Relaxed crystal structures

SrIn2P2 (P63/mmc), relaxed in PBE:
{"group": "P6_3/mmc", "cell": {"a": 4.152, "c": 18.026}, "sites": [["Sr", "2a", 0, 0, 0], ["In", "4f", "1/3", "2/3", 0.1718], ["P", "4f", "1/3", "2/3", 0.6081]]}

BaIn2P2 (P63/mmc), relaxed in PBE:
{"group": "P6_3/mmc", "cell": {"a": 4.23, "c": 18.473}, "sites": [["Ba", "2a", 0, 0, 0], ["In", "4f", "1/3", "2/3", 0.1736], ["P", "4f", "1/3", "2/3", 0.6138]]}

LaPtP (P63/mmc), relaxed in PBE:
{"group": "P6_3/mmc", "cell": {"a": 4.237, "c": 8.248}, "sites": [["La", "2a", 0, 0, 0], ["Pt", "2d", "1/3", "2/3", 0.75], ["P", "2c", "1/3", "2/3", 0.25]]}

Rb2PtP2 (Cmcm), relaxed in PBE:
{"group": "Cmcm", "cell": {"a": 6.626, "b": 14.476, "c": 6.251}, "sites": [["Rb", "4c", 0, 0.7877, 0.25], ["Rb", "4c", 0, 0.4225, 0.25], ["Pt", "4a", 0, 0, 0], ["P", "8g", 0.1658, 0.1031, 0.25]]}

Cs2PdP2 (Cmcm), relaxed in PBE:
{"group": "Cmcm", "cell": {"a": 6.949, "b": 15.17, "c": 6.274}, "sites": [["Cs", "4c", 0, 0.787, 0.25], ["Cs", "4c", 0, 0.4201, 0.25], ["Pd", "4a", 0, 0, 0], ["P", "8g", 0.1568, 0.099, 0.25]]}

Cs2PtP2 (Cmcm), relaxed in PBE:
{"group": "Cmcm", "cell": {"a": 6.92, "b": 14.948, "c": 6.425}, "sites": [["Cs", "4c", 0, 0.7881, 0.25], ["Cs", "4c", 0, 0.4208, 0.25], ["Pt", "4a", 0, 0, 0], ["P", "8g", 0.1586, 0.0966, 0.25]]}

Cs4ZnP2 (R-3m), relaxed in PBE:
{"group": "R-3m", "cell": {"a": 6.225, "c": 27.669}, "sites": [["Cs", "6c", 0, 0, 0.3784], ["Cs", "6c", 0, 0, 0.2084], ["Zn", "3a", 0, 0, 0], ["P", "6c", 0, 0, 0.0805]]}
